Relaxed point defects in Pb2ZrTiO6 (I4mm)

Each is one defect in a periodic cell, named by the atoms that it adds and removes. Nearby atoms may have rearranged, and its site needn't be the most stable one. Unless it was free, the lattice is the bulk crystal's, which may come from another functional.

One interstitial O atom (O37Pb12Ti6Zr6, charge -2), loosely relaxed in r2SCAN:
61
Lattice="8.5179 2.8393 -4.2139 -2.8393 8.5179 -4.2139 2.8393 8.5179 4.2139" pbc="T T T"
O 4.267 9.853 -6.808
Zr 5.623 11.385 -6.528
O 2.751 8.441 -4.791
O 5.656 5.704 -4.621
O 5.618 11.568 -4.554
Pb 5.747 14.412 -4.401
Pb -0.093 8.383 -4.273
Pb 2.683 11.171 -4.346
Pb 8.481 5.678 -4.234
Pb 5.662 8.499 -4.198
Pb 8.382 11.353 -4.19
Pb 8.494 17.106 -4.236
O 7.049 4.286 -2.77
O 4.367 9.788 -2.801
O 4.167 15.835 -2.782
O 4.316 4.269 -2.711
O 7.035 7.024 -2.651
O 7.012 9.938 -2.73
O -1.419 9.967 -2.727
O 1.364 9.992 -2.676
O 7.023 15.628 -2.705
O 1.341 4.291 -2.622
O -1.396 7.081 -2.643
O 1.327 7.069 -2.609
O 1.141 12.877 -2.597
O 4.299 7.017 -2.55
O 7.315 12.51 -2.514
Zr 2.815 2.85 -2.363
Ti 5.633 5.647 -2.367
Zr 8.469 8.551 -2.386
Ti -0.024 11.368 -2.392
Ti 5.435 11.558 -2.416
O 3.457 11.964 -2.363
O 5.088 13.528 -2.439
Zr 2.989 14.032 -2.433
Zr 8.506 14.185 -2.366
Ti 5.618 17.045 -2.421
Ti -0.015 5.659 -2.338
Zr 2.816 8.499 -2.344
O 5.569 11.4 -0.56
O 5.728 5.512 -0.525
O -0.053 5.629 -0.525
O -0.071 11.277 -0.541
O 2.939 14.26 -0.46
O 2.903 2.868 -0.41
O 8.59 8.548 -0.425
O 2.883 8.616 -0.396
Pb 8.38 11.448 -0.165
Pb 2.832 11.331 -0.095
Pb 5.586 14.214 -0.144
Pb 2.868 5.678 0.03
Pb 5.565 8.502 -0.036
O 1.345 4.158 1.508
O 1.462 7.122 1.505
O 4.239 7.091 1.463
O 7.192 9.992 1.5
O 1.424 12.86 1.511
O 4.309 9.815 1.617
O 1.535 9.899 1.662
Ti 2.849 8.499 1.845
O 2.889 8.387 3.672

One interstitial O atom (O37Pb12Ti6Zr6, charge -1, atomic moments summing to 0.9 μB), loosely relaxed in r2SCAN:
61
Lattice="8.5179 2.8393 -4.2139 -2.8393 8.5179 -4.2139 2.8393 8.5179 4.2139" pbc="T T T"
O 4.27 9.835 -6.812
Zr 5.632 11.375 -6.522
O 2.76 8.459 -4.776
O 5.677 5.704 -4.616
O 5.636 11.541 -4.558
Pb 2.685 11.198 -4.395
Pb 5.72 14.414 -4.448
Pb -0.092 8.402 -4.271
Pb 8.473 5.672 -4.238
Pb 5.65 8.474 -4.221
Pb 8.418 11.376 -4.219
Pb 8.469 17.102 -4.24
O 4.386 9.796 -2.767
O 4.163 15.821 -2.769
O 1.341 4.292 -2.659
O 4.31 4.274 -2.712
O 7.05 4.283 -2.749
O 7.008 9.946 -2.721
O -1.4 9.96 -2.724
O 1.409 10.042 -2.665
O 6.972 15.58 -2.69
O 4.29 7.018 -2.57
O 7.034 7.03 -2.642
O -1.391 7.078 -2.645
O 1.336 7.068 -2.609
O 1.165 12.877 -2.597
O 7.301 12.508 -2.52
Zr 2.819 2.845 -2.366
Ti 5.634 5.652 -2.366
Zr 8.471 8.554 -2.393
Ti -0.022 11.368 -2.386
Ti 5.547 11.449 -2.409
O 3.585 12.054 -2.377
O 5 13.422 -2.44
Zr 2.9 14.124 -2.42
Zr 8.491 14.185 -2.359
Ti 5.616 17.038 -2.405
Ti -0.035 5.665 -2.344
Zr 2.817 8.511 -2.349
O 5.623 11.338 -0.557
O 5.721 5.52 -0.525
O -0.056 5.621 -0.53
O -0.081 11.277 -0.542
O 2.918 14.292 -0.453
O 2.913 2.886 -0.411
O 8.582 8.523 -0.43
O 2.885 8.616 -0.399
Pb 5.565 8.532 -0.059
Pb 8.402 11.441 -0.136
Pb 5.567 14.219 -0.074
Pb 2.842 5.659 0.004
Pb 2.81 11.319 -0.043
O 1.35 4.162 1.519
O 1.455 7.129 1.501
O 4.221 7.108 1.469
O 7.2 9.986 1.528
O 1.416 12.851 1.505
O 4.29 9.834 1.602
O 1.525 9.911 1.627
Ti 2.837 8.501 1.841
O 2.88 8.396 3.668

O in place of one Zr atom (O37Pb12Ti6Zr5, charge +2), loosely relaxed in r2SCAN:
60
Lattice="8.5179 2.8393 -4.2139 -2.8393 8.5179 -4.2139 2.8393 8.5179 4.2139" pbc="T T T"
O 4.355 10.075 -7
O 5.279 10.852 -6.328
O 5.222 10.682 -5.032
O 3.05 8.553 -4.749
O 5.581 5.543 -4.646
Pb 8.389 11.326 -4.397
Pb 5.713 8.271 -4.35
Pb 2.826 11.3 -4.277
Pb 5.616 14.194 -4.296
Pb -0.373 8.492 -4.078
Pb 8.69 5.342 -3.694
O 7.212 6.973 -2.904
O 1.355 12.738 -2.864
O 7.005 12.706 -2.916
O 1.464 4.321 -2.764
O 7.029 9.984 -2.768
O 4.331 12.698 -2.836
O -1.273 6.853 -2.724
O 1.454 7.012 -2.726
O 4.49 7.207 -2.672
O 1.404 10.044 -2.718
O 7.193 15.774 -2.666
O 7.049 4.422 -2.645
O 4.318 10.045 -2.585
Zr 2.821 8.54 -2.485
Zr 2.761 14.209 -2.478
O 4.421 15.545 -2.516
Zr 2.797 2.796 -2.379
O 4.333 4.288 -2.427
O -1.279 9.986 -2.371
Zr 8.493 14.173 -2.414
Ti 5.556 16.979 -2.377
Ti 0.043 5.602 -2.304
Ti 5.591 5.686 -2.334
Zr 8.524 8.591 -2.273
Ti 5.681 11.348 -2.271
Ti 0.04 11.415 -2.287
O 0.183 5.743 -0.489
O 5.78 5.879 -0.515
O 2.914 8.367 -0.494
O 5.815 11.446 -0.494
O 0.166 11.551 -0.496
O 2.873 14.014 -0.511
O 2.191 2.758 -0.442
O 8.512 8.608 -0.293
Pb 5.402 8.498 -0.206
Pb 5.398 14.208 -0.175
Pb 2.64 5.756 -0.116
Pb 2.781 11.46 -0.119
Pb 8.656 11.603 0.006
Pb 0.093 14.175 0.001
O 1.349 9.807 1.333
O 4.19 9.939 1.301
O 1.517 7.11 1.637
O 4.262 7.238 1.642
O 1.416 4.198 1.667
Ti 2.798 8.629 1.722
O 1.576 12.668 1.673
O 7.178 9.918 1.778
O 2.837 9.07 3.538

O in place of one Zr atom (O37Pb12Ti6Zr5, charge -2), loosely relaxed in r2SCAN:
60
Lattice="8.5179 2.8393 -4.2139 -2.8393 8.5179 -4.2139 2.8393 8.5179 4.2139" pbc="T T T"
O 4.663 9.562 -6.409
O 4.858 10.954 -6.031
O 5.752 11.113 -4.852
Pb 5.65 13.599 -4.85
O 5.677 5.602 -4.729
O 2.749 8.517 -4.69
Pb 2.573 11.208 -4.385
Pb 5.724 8.473 -4.309
Pb 8.393 5.634 -4.183
Pb -0.527 8.636 -4.143
O 7.062 12.626 -2.908
O 4.377 12.732 -2.764
O 1.366 4.176 -2.714
O 4.22 4.421 -2.664
O 6.985 4.516 -2.687
O -1.164 6.993 -2.726
O 4.371 7.17 -2.728
O 4.331 9.971 -2.665
O 7.061 9.985 -2.737
O 1.421 12.733 -2.686
O 1.552 6.876 -2.566
O 7.125 7.096 -2.584
O 1.346 9.992 -2.597
O -1.414 10.176 -2.632
O 7.021 15.691 -2.556
O 4.178 15.815 -2.633
Zr 2.786 8.527 -2.461
Zr 8.404 14.189 -2.493
Zr 2.866 2.795 -2.413
Ti 0.025 5.637 -2.356
Ti 5.59 5.735 -2.358
Zr 2.881 14.172 -2.446
Ti 5.58 16.959 -2.364
Ti 5.636 11.327 -2.336
Ti -0.005 11.431 -2.345
Zr 8.52 8.565 -2.209
O 0.002 5.656 -0.523
O 5.637 5.767 -0.527
O 2.978 8.49 -0.46
O 0.01 11.432 -0.528
O 5.745 11.381 -0.537
O 2.969 14.064 -0.483
O 2.922 2.882 -0.439
O 8.678 8.731 -0.265
Pb -0.131 8.321 -0.196
Pb 5.409 8.396 -0.146
Pb 2.746 11.495 -0.078
Pb 5.569 14.203 -0.062
Pb 2.756 5.659 -0.048
Pb 8.719 11.583 0.031
Pb 0.07 14.417 0.077
O 1.402 7.186 1.429
O 4.177 7.067 1.5
O 4.349 9.789 1.546
O 1.503 9.936 1.475
O 1.456 12.78 1.509
O 1.507 4.351 1.598
Ti 2.777 8.545 1.708
O 7.481 10.164 1.7
O 2.804 8.473 3.541

O in place of one Zr atom (O37Pb12Ti6Zr5, charge -4), loosely relaxed in r2SCAN:
60
Lattice="8.5179 2.8393 -4.2139 -2.8393 8.5179 -4.2139 2.8393 8.5179 4.2139" pbc="T T T"
O 5.276 10.934 -5.277
O 2.933 8.51 -4.792
O 5.652 5.719 -4.642
Pb 5.627 8.725 -4.469
Pb 3.126 11.384 -4.547
Pb 5.722 14.29 -4.47
O 6.066 11.79 -4.385
Pb 8.502 5.425 -4.091
Pb -0.375 8.54 -4.128
O 4.317 10.003 -2.815
O 4.288 15.612 -2.77
O 6.94 18.275 -2.828
O 1.394 4.272 -2.743
O 6.928 4.342 -2.703
O 4.218 4.353 -2.688
O -1.277 6.962 -2.735
O 1.448 7.015 -2.682
O 4.282 7.089 -2.71
O 6.985 9.942 -2.74
O 1.352 9.975 -2.658
O -1.333 10.057 -2.717
O 4.258 12.676 -2.723
O 1.303 12.802 -2.653
O 7.007 15.585 -2.733
O 7.084 7.015 -2.635
Zr 8.498 8.538 -2.475
O 7.114 12.704 -2.476
Zr 2.867 2.815 -2.397
Ti 0.039 5.674 -2.385
Ti 5.671 5.722 -2.421
Zr 2.832 8.557 -2.433
Ti 0.017 11.338 -2.388
Zr 2.834 14.168 -2.42
Zr 8.532 14.227 -2.372
Ti 5.659 16.997 -2.421
Ti 5.721 11.402 -2.338
O 0.049 5.65 -0.555
O 5.655 5.663 -0.559
O 8.393 8.464 -0.51
O 2.877 8.575 -0.469
O -0.064 11.226 -0.527
O 5.606 11.314 -0.519
O 2.898 14.126 -0.475
O 2.815 2.948 -0.441
Pb -0.093 8.66 -0.22
Pb 2.838 5.491 -0.088
Pb 5.781 8.498 -0.09
Pb 2.889 11.454 -0.053
Pb 8.902 11.383 0.014
Pb 5.747 14.219 -0.038
Pb 0.034 14.513 0.038
O 1.473 7.12 1.488
O 4.264 7.175 1.492
O 1.435 9.884 1.495
O 4.183 9.935 1.517
O 1.508 12.778 1.515
O 1.442 4.224 1.565
Ti 2.832 8.504 1.631
O 7.073 9.82 1.558
O 2.831 8.464 3.51

O in place of one Zr atom (O37Pb12Ti6Zr5, charge +1, atomic moments summing to 0.9 μB), loosely relaxed in r2SCAN:
60
Lattice="8.5179 2.8393 -4.2139 -2.8393 8.5179 -4.2139 2.8393 8.5179 4.2139" pbc="T T T"
O 4.352 10.074 -6.94
O 5.307 10.898 -6.306
O 5.272 10.807 -4.99
O 5.589 5.562 -4.655
O 3.002 8.559 -4.745
Pb 5.727 8.265 -4.394
Pb 8.369 11.332 -4.398
Pb 2.828 11.297 -4.305
Pb 5.618 14.197 -4.296
Pb -0.378 8.495 -4.079
Pb 8.669 5.346 -3.68
O 7.231 6.974 -2.868
O 6.999 12.716 -2.908
O 1.466 4.309 -2.772
O 1.355 12.739 -2.836
O 4.329 12.701 -2.847
O 7.011 4.42 -2.671
O -1.254 6.838 -2.747
O 1.468 6.997 -2.715
O 4.474 7.202 -2.667
O 1.389 10.029 -2.698
O 7.047 10.005 -2.741
O 7.19 15.77 -2.657
O 4.308 10.047 -2.568
Zr 2.823 8.532 -2.491
Zr 2.769 14.205 -2.477
O 4.424 15.55 -2.535
Zr 2.793 2.793 -2.382
O 4.316 4.288 -2.437
O -1.29 9.988 -2.379
Zr 8.499 14.166 -2.404
Ti 5.559 16.987 -2.371
Ti 0.045 5.608 -2.314
Ti 5.583 5.682 -2.349
Zr 8.522 8.586 -2.271
Ti 5.672 11.345 -2.274
Ti 0.045 11.414 -2.281
O 0.178 5.742 -0.492
O 5.764 5.868 -0.52
O 2.914 8.354 -0.49
O 0.148 11.526 -0.492
O 5.782 11.453 -0.498
O 2.917 14.003 -0.524
O 2.187 2.747 -0.445
O 8.532 8.6 -0.298
Pb 5.395 8.479 -0.217
Pb 5.417 14.196 -0.17
Pb 2.635 5.754 -0.118
Pb 2.782 11.472 -0.125
Pb 8.681 11.57 -0.007
Pb 0.061 14.203 0.018
O 1.339 9.788 1.338
O 4.187 9.936 1.291
O 1.534 7.095 1.635
O 4.274 7.243 1.644
O 1.426 4.199 1.661
Ti 2.8 8.621 1.714
O 1.583 12.659 1.658
O 7.172 9.915 1.751
O 2.848 9.063 3.531

O in place of one Zr atom (O37Pb12Ti6Zr5, charge -1, atomic moments summing to 0.9 μB), loosely relaxed in r2SCAN:
60
Lattice="8.5179 2.8393 -4.2139 -2.8393 8.5179 -4.2139 2.8393 8.5179 4.2139" pbc="T T T"
O 4.671 9.65 -6.413
O 4.7 10.91 -5.887
O 5.714 11.13 -4.994
O 5.668 5.628 -4.702
O 2.778 8.53 -4.729
Pb 5.614 13.739 -4.739
Pb 5.781 8.399 -4.283
Pb 2.468 11.246 -4.329
Pb 8.424 5.568 -4.147
Pb -0.492 8.594 -4.093
O 7.042 12.659 -2.927
O 7.083 10.015 -2.751
O 4.386 12.734 -2.805
O 1.384 4.197 -2.726
O 4.222 4.412 -2.663
O 6.996 4.486 -2.677
O -1.208 6.95 -2.726
O 4.38 7.164 -2.736
O 4.361 9.985 -2.694
O 1.403 12.736 -2.696
O 4.202 15.77 -2.653
O 1.527 6.913 -2.605
O 7.11 7.11 -2.597
O 1.359 10.011 -2.593
O -1.407 10.155 -2.599
O 7.061 15.731 -2.577
Zr 2.809 8.538 -2.495
Zr 2.872 14.161 -2.454
Zr 8.41 14.204 -2.466
Zr 2.864 2.79 -2.422
Ti 5.598 5.705 -2.366
Ti 5.563 16.946 -2.401
Ti 0.036 5.635 -2.334
Ti 5.654 11.328 -2.319
Ti -0.042 11.428 -2.322
Zr 8.521 8.564 -2.22
O 0.039 5.648 -0.516
O 5.651 5.761 -0.53
O 2.976 8.481 -0.492
O 5.749 11.383 -0.532
O 0.014 11.465 -0.507
O 2.908 14.05 -0.493
O 2.904 2.879 -0.44
O 8.673 8.724 -0.277
Pb 5.397 8.394 -0.183
Pb 2.733 5.661 -0.07
Pb 0.009 8.415 -0.115
Pb 2.747 11.469 -0.077
Pb 5.563 14.203 -0.058
Pb 8.693 11.55 0.021
Pb 0.163 14.316 0.013
O 1.418 7.178 1.429
O 4.18 7.081 1.507
O 4.319 9.811 1.523
O 1.458 9.898 1.457
O 1.475 12.758 1.524
O 1.506 4.347 1.613
Ti 2.808 8.539 1.735
O 7.462 10.149 1.673
O 2.813 8.492 3.55

O in place of one Zr atom (O37Pb12Ti6Zr5, charge -3, atomic moments summing to 0.9 μB), loosely relaxed in r2SCAN:
60
Lattice="8.5179 2.8393 -4.2139 -2.8393 8.5179 -4.2139 2.8393 8.5179 4.2139" pbc="T T T"
O 5.275 10.946 -5.366
O 2.938 8.508 -4.783
O 5.616 5.763 -4.656
O 5.974 11.699 -4.495
Pb 5.707 14.424 -4.441
Pb 5.591 8.517 -4.326
Pb 2.865 11.33 -4.305
Pb 8.511 5.428 -4.133
Pb -0.38 8.521 -4.146
O 6.942 18.256 -2.884
O 6.957 4.365 -2.754
O 4.318 10.004 -2.8
O 4.296 15.616 -2.757
O 1.388 4.269 -2.738
O 4.217 4.386 -2.666
O -1.278 6.966 -2.738
O 1.456 7.012 -2.66
O 7.066 7.047 -2.698
O 4.323 7.136 -2.716
O 1.421 10.025 -2.702
O 6.99 9.956 -2.735
O -1.297 10.058 -2.746
O 4.275 12.68 -2.697
O 1.38 12.763 -2.724
O 7.004 15.586 -2.745
O 7.104 12.683 -2.574
Zr 8.503 8.555 -2.502
Zr 2.868 2.822 -2.412
Ti 0.022 5.67 -2.373
Ti 5.68 5.686 -2.415
Zr 2.828 8.54 -2.409
Ti -0.002 11.355 -2.387
Zr 2.852 14.187 -2.404
Zr 8.512 14.21 -2.382
Ti 5.658 17.022 -2.402
Ti 5.706 11.393 -2.327
O 5.68 5.692 -0.564
O 2.876 2.955 -0.454
O 0.052 5.656 -0.546
O 8.368 8.382 -0.528
O 2.822 8.566 -0.451
O -0.015 11.255 -0.543
O 5.625 11.319 -0.514
O 2.908 14.127 -0.462
Pb 2.863 5.509 -0.099
Pb 5.804 8.507 -0.107
Pb 0.02 8.656 -0.118
Pb 8.931 11.374 0.002
Pb 2.86 11.471 -0.042
Pb 5.695 14.222 -0.041
Pb 0.047 14.481 0.038
O 4.238 7.15 1.491
O 1.441 7.161 1.495
O 7.084 9.824 1.549
O 1.436 9.888 1.503
O 4.188 9.93 1.52
O 1.491 12.786 1.529
O 1.476 4.24 1.571
Ti 2.864 8.509 1.659
O 2.839 8.477 3.525

O in place of one Ti atom (O37Pb12Ti5Zr6, charge +2), loosely relaxed in r2SCAN:
60
Lattice="8.5179 2.8393 -4.2139 -2.8393 8.5179 -4.2139 2.8393 8.5179 4.2139" pbc="T T T"
O 4.34 9.798 -6.726
Zr 5.684 11.44 -6.742
O 2.754 8.497 -4.779
O 5.777 12.122 -4.839
O 5.831 5.836 -4.627
Pb 5.815 8.423 -4.352
Pb 0.044 8.603 -4.286
Pb 8.321 17.018 -4.325
Pb 8.2 11.367 -4.222
Pb 2.801 11.637 -4.249
Pb 5.736 13.861 -3.608
O 4.238 4.286 -2.942
O 7.177 9.774 -2.947
O -1.346 10.032 -2.897
O 4.347 15.557 -2.902
O 1.396 4.249 -2.818
O 6.916 4.179 -2.823
O 4.393 10.084 -2.841
O 4.363 7.116 -2.719
O 6.967 15.541 -2.727
O 7.153 6.941 -2.56
O 1.396 9.995 -2.626
O 4.149 12.87 -2.61
Ti 5.692 5.675 -2.453
O 1.498 6.991 -2.535
O 1.369 12.759 -2.527
O 7.213 12.756 -2.473
Ti -0.038 5.72 -2.417
O -1.285 7.19 -2.388
Zr 2.796 8.494 -2.369
Zr 8.637 14.234 -2.357
Ti 5.687 17.127 -2.398
Zr 2.847 2.845 -2.311
Zr 8.57 8.471 -2.321
Ti -0.023 11.333 -2.334
O 5.32 10.85 -2.157
Zr 2.704 14.24 -2.207
O 5.221 10.698 -0.861
O 0.072 5.464 -0.577
O 5.546 5.551 -0.618
O -0.161 11.326 -0.521
O 3.036 2.969 -0.415
O 3.025 8.641 -0.446
O 8.706 8.634 -0.377
O 2.852 14.472 -0.292
Pb 8.446 11.457 -0.196
Pb 0.013 2.956 -0.111
Pb 2.727 5.675 -0.107
Pb 5.663 8.315 -0.093
Pb 2.848 11.238 -0.02
Pb 5.632 14.261 -0.032
O 7.132 9.881 1.448
O 1.441 12.918 1.446
O 1.526 4.231 1.478
O 1.574 7.11 1.512
O 4.328 7.267 1.469
O 4.259 9.93 1.586
O 1.571 9.956 1.577
Ti 2.847 8.521 1.834
O 2.868 8.425 3.679

O in place of one Ti atom (O37Pb12Ti5Zr6, charge +4), loosely relaxed in r2SCAN:
60
Lattice="8.5179 2.8393 -4.2139 -2.8393 8.5179 -4.2139 2.8393 8.5179 4.2139" pbc="T T T"
O 4.368 9.775 -6.679
Zr 5.682 11.444 -6.728
O 2.718 8.415 -4.788
O 5.842 12.092 -4.811
O 5.872 5.933 -4.623
Pb 5.868 8.399 -4.298
Pb 0.018 8.601 -4.326
Pb 8.37 17.094 -4.314
Pb 2.747 5.775 -4.22
Pb 2.777 11.603 -4.235
Pb 8.136 11.423 -4.128
Pb 5.758 13.876 -3.635
O 4.226 4.308 -3.002
O 4.34 15.565 -2.974
O 7.212 9.821 -2.908
O -1.352 10.033 -2.926
O 4.414 10.067 -2.887
O 1.379 4.237 -2.829
O 6.931 4.206 -2.822
O 4.356 7.111 -2.702
O 6.953 15.522 -2.738
O 1.388 9.977 -2.64
O 4.187 12.881 -2.625
O 1.521 6.942 -2.475
O 7.117 6.985 -2.486
Ti -0.039 5.727 -2.401
Ti 5.673 5.669 -2.431
O -1.268 7.202 -2.42
Zr 2.777 8.493 -2.354
O 1.396 12.715 -2.444
O 7.238 12.744 -2.444
Zr 8.638 14.268 -2.355
Ti 5.697 17.116 -2.402
Zr 2.864 2.85 -2.318
Zr 8.599 8.446 -2.321
Ti -0.032 11.315 -2.339
O 5.294 10.854 -2.183
Zr 2.719 14.232 -2.231
O 5.193 10.695 -0.89
O -0.026 5.42 -0.578
O 5.467 5.477 -0.612
O -0.22 11.227 -0.511
O 3.081 2.999 -0.422
O 3.022 8.668 -0.433
O 8.765 8.688 -0.382
O 2.916 14.51 -0.313
Pb 8.45 11.407 -0.22
Pb 0.001 2.928 -0.108
Pb 2.78 5.693 -0.113
Pb 5.647 8.355 -0.075
Pb 2.83 11.257 -0.022
O 1.535 7.152 1.45
O 7.155 9.892 1.439
O 1.428 12.936 1.364
O 1.544 4.224 1.473
O 4.298 7.234 1.451
O 4.279 9.915 1.602
O 1.561 9.971 1.585
Ti 2.838 8.527 1.817
O 2.845 8.395 3.671

O in place of one Ti atom (O37Pb12Ti5Zr6, charge -2), loosely relaxed in r2SCAN:
60
Lattice="8.5179 2.8393 -4.2139 -2.8393 8.5179 -4.2139 2.8393 8.5179 4.2139" pbc="T T T"
O 4.259 9.82 -6.816
Zr 5.584 11.33 -6.777
O 6.02 11.265 -4.857
O 2.836 8.591 -4.721
Pb 2.587 11.217 -4.688
O 5.674 5.584 -4.48
Pb -0.15 8.58 -4.368
Pb 8.442 5.689 -4.201
Pb 5.81 8.874 -4.207
Pb 8.261 11.367 -4.245
Pb 5.781 13.869 -4.239
Pb 8.383 16.956 -4.239
O 4.146 12.518 -3.07
O -1.351 7.003 -2.876
O 4.205 10.136 -2.922
O -1.324 9.951 -2.75
O 1.355 7.07 -2.689
O 7.153 7.065 -2.699
O 1.314 12.816 -2.73
O 7.201 12.827 -2.651
O 7.237 9.947 -2.585
O 1.435 10.033 -2.593
O 7.202 15.713 -2.593
O 7.156 4.403 -2.483
O 4.443 7.245 -2.533
Zr 2.761 8.459 -2.471
Zr 2.788 14.221 -2.483
O 4.532 15.406 -2.511
Zr 2.776 2.813 -2.408
O 1.442 4.398 -2.391
Ti -0.015 5.686 -2.355
Ti 5.655 5.691 -2.381
Ti 0.041 11.333 -2.42
Ti 5.633 16.994 -2.406
O 4.35 4.374 -2.28
Zr 8.574 8.454 -2.282
O 4.539 11.385 -2.24
Zr 8.557 14.266 -2.223
Pb 7.89 11.364 -0.706
O 0.027 11.419 -0.577
O -0.073 5.798 -0.546
O 5.775 5.899 -0.459
O 3.01 8.554 -0.47
O 3.108 13.889 -0.531
O 2.971 2.736 -0.377
Pb 5.405 8.379 -0.264
O 8.618 8.415 -0.325
Pb 2.743 5.524 -0.175
O 5.802 11.725 -0.178
Pb 5.463 14.099 -0.216
Pb 2.705 11.312 -0.094
O 1.47 4.169 1.391
O 1.553 12.784 1.533
O 1.624 7.035 1.577
O 4.392 7.283 1.628
O 7.124 9.816 1.625
O 1.478 9.887 1.593
O 4.169 9.948 1.556
Ti 2.784 8.527 1.826
O 2.912 8.554 3.661

O in place of one Ti atom (O37Pb12Ti5Zr6, charge -4), loosely relaxed in r2SCAN:
60
Lattice="8.5179 2.8393 -4.2139 -2.8393 8.5179 -4.2139 2.8393 8.5179 4.2139" pbc="T T T"
O 4.032 10.055 -6.966
Zr 5.658 11.392 -6.79
O 5.528 11.198 -4.805
O 3.051 8.655 -4.675
O 5.554 5.586 -4.572
Pb 5.956 8.845 -4.426
Pb 0.052 8.751 -4.32
Pb 3.202 11.486 -4.322
Pb 8.215 11.574 -4.265
Pb 5.575 14.231 -4.251
O 7.344 9.972 -2.953
O 1.477 4.365 -2.776
O 7.069 13.005 -2.804
O 7.18 4.429 -2.681
O 1.216 7.195 -2.734
O 6.978 7.152 -2.717
O 1.329 10.013 -2.735
O 1.28 12.875 -2.711
O 4.24 12.92 -2.719
O 7.196 15.841 -2.675
O -1.518 6.916 -2.634
Ti 0.114 5.709 -2.49
Zr 2.841 8.462 -2.472
O -1.314 9.888 -2.547
O 4.468 15.594 -2.528
O 4.561 4.06 -2.428
Ti 5.605 5.748 -2.392
O 4.044 6.725 -2.432
O 4.82 9.205 -2.384
Ti 0.058 11.419 -2.437
Zr 2.776 14.315 -2.432
Zr 2.875 2.914 -2.321
Zr 8.557 8.549 -2.32
O 3.873 10.321 -2.333
Zr 8.538 14.308 -2.301
Ti 5.701 17.096 -2.296
Pb 5.61 13.441 -0.83
O 0.183 5.581 -0.641
O 0.162 11.481 -0.567
O 5.8 5.752 -0.529
O 2.698 8.434 -0.452
O 2.712 14.173 -0.456
O 8.315 8.621 -0.365
O 2.619 2.787 -0.334
Pb 2.829 5.953 -0.193
O 6.01 11.255 -0.226
Pb 5.782 8.809 -0.126
Pb 2.754 11.275 -0.072
Pb 8.436 11.45 -0.113
Pb 0.156 14.12 -0.1
Pb 0.02 2.998 -0.018
O 4.267 7.298 1.465
O 1.375 9.863 1.549
O 4.114 10.006 1.499
O 1.566 12.763 1.535
O 1.319 4.084 1.637
O 1.635 7.011 1.684
Ti 2.822 8.558 1.802
O 6.975 9.731 1.89
O 2.926 8.574 3.641

O in place of one Ti atom (O37Pb12Ti5Zr6, charge +3, atomic moments summing to 0.9 μB), loosely relaxed in r2SCAN:
60
Lattice="8.5179 2.8393 -4.2139 -2.8393 8.5179 -4.2139 2.8393 8.5179 4.2139" pbc="T T T"
O 4.375 9.768 -6.695
Zr 5.677 11.444 -6.733
O 2.737 8.453 -4.78
O 5.811 12.102 -4.825
O 5.86 5.898 -4.63
Pb 5.828 8.409 -4.325
Pb 0.012 8.6 -4.3
Pb 8.352 17.069 -4.323
Pb 8.169 11.386 -4.172
Pb 2.788 11.616 -4.241
Pb 5.767 13.87 -3.632
O 4.226 4.304 -2.973
O 7.187 9.789 -2.923
O -1.362 10.042 -2.917
O 4.336 15.576 -2.938
O 1.373 4.228 -2.817
O 6.914 4.184 -2.826
O 4.395 10.082 -2.847
O 4.374 7.124 -2.704
O 6.951 15.522 -2.727
O 1.373 9.967 -2.623
O 4.186 12.889 -2.627
O 1.528 6.945 -2.496
O 7.148 6.945 -2.509
O 1.402 12.715 -2.47
O 7.242 12.739 -2.46
Ti -0.038 5.723 -2.407
Ti 5.678 5.672 -2.436
O -1.256 7.213 -2.425
Zr 2.783 8.493 -2.363
Zr 8.64 14.253 -2.362
Ti 5.692 17.12 -2.398
Zr 2.859 2.848 -2.31
Zr 8.584 8.451 -2.318
Ti -0.033 11.324 -2.336
O 5.303 10.86 -2.166
Zr 2.718 14.236 -2.227
O 5.215 10.712 -0.869
O 0.003 5.441 -0.581
O 5.489 5.495 -0.613
O -0.223 11.274 -0.517
O 3.071 2.989 -0.416
O 3.031 8.654 -0.441
O 8.742 8.668 -0.38
O 2.898 14.491 -0.309
Pb 8.433 11.434 -0.214
Pb -0.003 2.945 -0.111
Pb 2.759 5.692 -0.112
Pb 5.637 8.351 -0.07
Pb 2.844 11.258 -0.028
Pb 5.598 14.274 -0.031
O 7.166 9.907 1.444
O 1.425 12.938 1.39
O 1.547 4.24 1.469
O 1.536 7.147 1.474
O 4.29 7.226 1.456
O 4.297 9.897 1.592
O 1.585 9.981 1.577
Ti 2.839 8.523 1.824
O 2.855 8.405 3.672

O in place of one Ti atom (O37Pb12Ti5Zr6, charge +1, atomic moments summing to 0.9 μB), loosely relaxed in r2SCAN:
60
Lattice="8.5179 2.8393 -4.2139 -2.8393 8.5179 -4.2139 2.8393 8.5179 4.2139" pbc="T T T"
Zr 5.684 11.428 -6.754
O 4.368 9.772 -6.725
O 2.779 8.488 -4.779
O 5.776 12.12 -4.85
O 5.807 5.824 -4.63
Pb 5.789 8.447 -4.327
Pb 0.042 8.592 -4.282
Pb 2.833 11.619 -4.268
Pb 8.311 17.012 -4.334
Pb 8.194 11.351 -4.223
Pb 5.715 13.852 -3.602
O 7.191 9.748 -2.97
O 4.228 4.295 -2.938
O -1.35 10.032 -2.907
O 4.36 15.554 -2.861
O 6.904 4.155 -2.826
O 1.39 4.254 -2.827
O 6.972 15.537 -2.754
O 4.374 7.13 -2.701
O 4.395 10.085 -2.735
O 7.168 6.922 -2.578
O 1.511 6.997 -2.554
O 1.396 9.989 -2.645
O 4.111 12.865 -2.647
Ti 5.698 5.665 -2.456
O 1.365 12.754 -2.541
O 7.204 12.764 -2.473
Ti -0.028 5.714 -2.415
O -1.258 7.212 -2.397
Zr 2.806 8.506 -2.357
Zr 8.638 14.236 -2.357
Ti 5.683 17.118 -2.395
Zr 2.836 2.835 -2.326
Zr 8.57 8.471 -2.338
Ti -0.019 11.335 -2.344
Zr 2.697 14.247 -2.221
O 5.344 10.899 -2.099
O 5.279 10.825 -0.777
O 0.117 5.46 -0.593
O 5.557 5.548 -0.637
O -0.144 11.321 -0.53
O 3.005 2.974 -0.43
O 2.978 8.641 -0.43
O 8.692 8.646 -0.386
O 2.848 14.46 -0.301
Pb 8.424 11.459 -0.209
Pb 0.021 2.956 -0.126
Pb 2.737 5.663 -0.113
Pb 5.671 8.298 -0.146
Pb 2.835 11.236 -0.051
Pb 5.626 14.26 -0.028
O 1.531 4.224 1.475
O 1.563 7.105 1.514
O 4.303 7.252 1.469
O 7.16 9.901 1.477
O 1.423 12.943 1.475
O 4.244 9.923 1.622
O 1.557 9.952 1.599
Ti 2.842 8.517 1.827
O 2.859 8.411 3.684
